Relaxed structures: Pa-3 PtAs2(100) on Pnnm RuAs2(101)

1 cell of PtAs2(100) on 1 of RuAs2(101), with [010] along [010]; the film is strained by +3.4% and +3.3% in the plane and −1.4% along its normal. The learned potential PET-MAD placed the film on the substrate, for up to three pairs of terminations. DFT then relaxed up to 6 Å on each side of the interface, with the rest of the substrate held and the rest of the film rigid, and the same atoms of each slab alone.

The interface (68 As, 16 Pt and 18 Ru atoms), relaxed in r2SCAN+rVV10:
102
Lattice="6.1928 0 0 0 6.1973 0 0 0 60.48" pbc="T T F"
As 0.852 1.484 7.545
As 2.245 4.581 7.537
Ru 3.028 2.346 8.015
Ru 0.07 5.446 8.012
As 3.943 0.094 8.124
As 5.352 3.191 8.125
As 0.831 0.02 10.106
As 2.267 3.124 10.107
Ru 3.109 0.825 10.531
Ru 6.182 3.924 10.534
As 5.352 1.666 10.936
As 3.94 4.767 10.937
As 2.269 1.658 12.683
As 0.827 4.756 12.683
Ru 0 2.468 13.13
Ru 3.096 5.566 13.13
As 5.366 0.179 13.576
As 3.923 3.278 13.576
As 2.269 0.213 15.303
As 0.827 3.312 15.303
Ru 0 1.024 15.75
Ru 3.096 4.122 15.75
As 3.923 1.834 16.196
As 5.366 4.932 16.196
As 0.827 1.868 17.923
As 2.269 4.966 17.923
Ru 3.096 2.678 18.37
Ru 0 5.777 18.37
As 3.923 0.39 18.816
As 5.366 3.488 18.816
As 0.827 0.424 20.543
As 2.269 3.522 20.543
Ru 3.096 1.234 20.99
Ru 0 4.333 20.99
As 5.366 2.044 21.436
As 3.923 5.143 21.436
As 2.269 2.078 23.163
As 0.827 5.177 23.163
Ru 0 2.888 23.61
Ru 3.096 5.987 23.61
As 5.366 0.6 24.056
As 3.923 3.699 24.056
As 2.267 0.607 25.784
As 0.83 3.706 25.784
Ru 0 1.42 26.227
Ru 3.097 4.519 26.227
As 3.923 2.225 26.671
As 5.366 5.324 26.672
As 0.823 2.253 28.411
As 2.274 5.352 28.412
Ru 3.095 3.09 28.813
Ru 0.003 6.188 28.815
As 3.931 0.749 29.339
As 5.359 3.846 29.337
As 0.774 0.417 31.07
As 2.324 3.514 31.069
Pt 3.093 1.189 31.704
Pt 0.005 4.288 31.702
As 5.447 1.884 32.337
As 3.843 4.982 32.336
As 2.37 1.915 33.998
As 0.727 5.015 33.998
Pt 0 1.193 34.648
Pt 3.098 4.288 34.647
As 3.825 0.46 35.312
As 5.465 3.56 35.314
As 0.727 0.477 36.94
As 2.374 3.564 36.937
Pt 3.092 1.192 37.611
Pt 6.188 4.292 37.61
As 5.457 1.906 38.277
As 3.807 5.018 38.279
As 2.358 1.912 39.895
As 0.715 5.02 39.894
Pt 6.187 1.195 40.565
Pt 3.092 4.294 40.566
As 3.821 0.483 41.234
As 5.474 3.567 41.238
As 2.374 3.564 42.849
As 0.727 0.477 42.852
Pt 3.092 1.192 43.523
Pt 6.188 4.292 43.522
As 5.457 1.906 44.189
As 3.807 5.018 44.191
As 2.358 1.912 45.807
As 0.715 5.02 45.806
Pt 6.187 1.195 46.477
Pt 3.092 4.294 46.478
As 3.821 0.483 47.146
As 5.474 3.567 47.15
As 0.744 0.453 48.771
As 2.351 3.554 48.768
Pt 3.083 1.201 49.432
Pt 0.014 4.297 49.434
As 5.446 1.93 50.015
As 3.84 5.032 50.013
As 2.345 1.875 51.834
As 0.754 4.972 51.836
Pt 6.12 1.143 52.218
Pt 3.171 4.246 52.217
As 3.915 0.293 52.913
As 5.376 3.389 52.915

The strained slab of Pa-3 PtAs2(100) alone (32 As and 16 Pt atoms), relaxed in r2SCAN+rVV10:
48
Lattice="6.1928 0 0 0 6.1973 0 0 0 35.84" pbc="T T F"
As 2.257 2.94 7.043
As 0.841 6.039 7.046
Pt 3.047 0.71 7.783
Pt 0.051 3.809 7.783
As 5.46 1.443 8.14
As 3.831 4.541 8.139
As 2.347 1.686 9.89
As 0.75 4.784 9.892
Pt 6.175 0.928 10.52
Pt 3.115 4.024 10.519
As 3.831 0.203 11.181
As 5.459 3.303 11.183
As 0.728 0.226 12.819
As 2.374 3.314 12.816
Pt 3.093 0.941 13.489
Pt 6.188 4.041 13.489
As 5.458 1.656 14.156
As 3.807 4.768 14.158
As 2.358 1.661 15.774
As 0.715 4.769 15.772
Pt 6.187 0.944 16.444
Pt 3.092 4.044 16.444
As 3.821 0.233 17.112
As 5.474 3.316 17.116
As 0.728 0.226 18.73
As 2.374 3.314 18.728
Pt 3.093 0.941 19.401
Pt 6.188 4.041 19.401
As 5.458 1.656 20.068
As 3.807 4.768 20.07
As 2.358 1.661 21.686
As 0.715 4.769 21.684
Pt 6.187 0.944 22.356
Pt 3.092 4.044 22.356
As 3.821 0.233 23.024
As 5.474 3.316 23.028
As 0.744 0.203 24.649
As 2.351 3.303 24.647
Pt 3.083 0.951 25.31
Pt 0.014 4.046 25.312
As 5.446 1.679 25.894
As 3.84 4.781 25.891
As 2.345 1.624 27.712
As 0.754 4.721 27.714
Pt 6.12 0.892 28.096
Pt 3.171 3.995 28.096
As 3.915 0.042 28.791
As 5.376 3.139 28.793
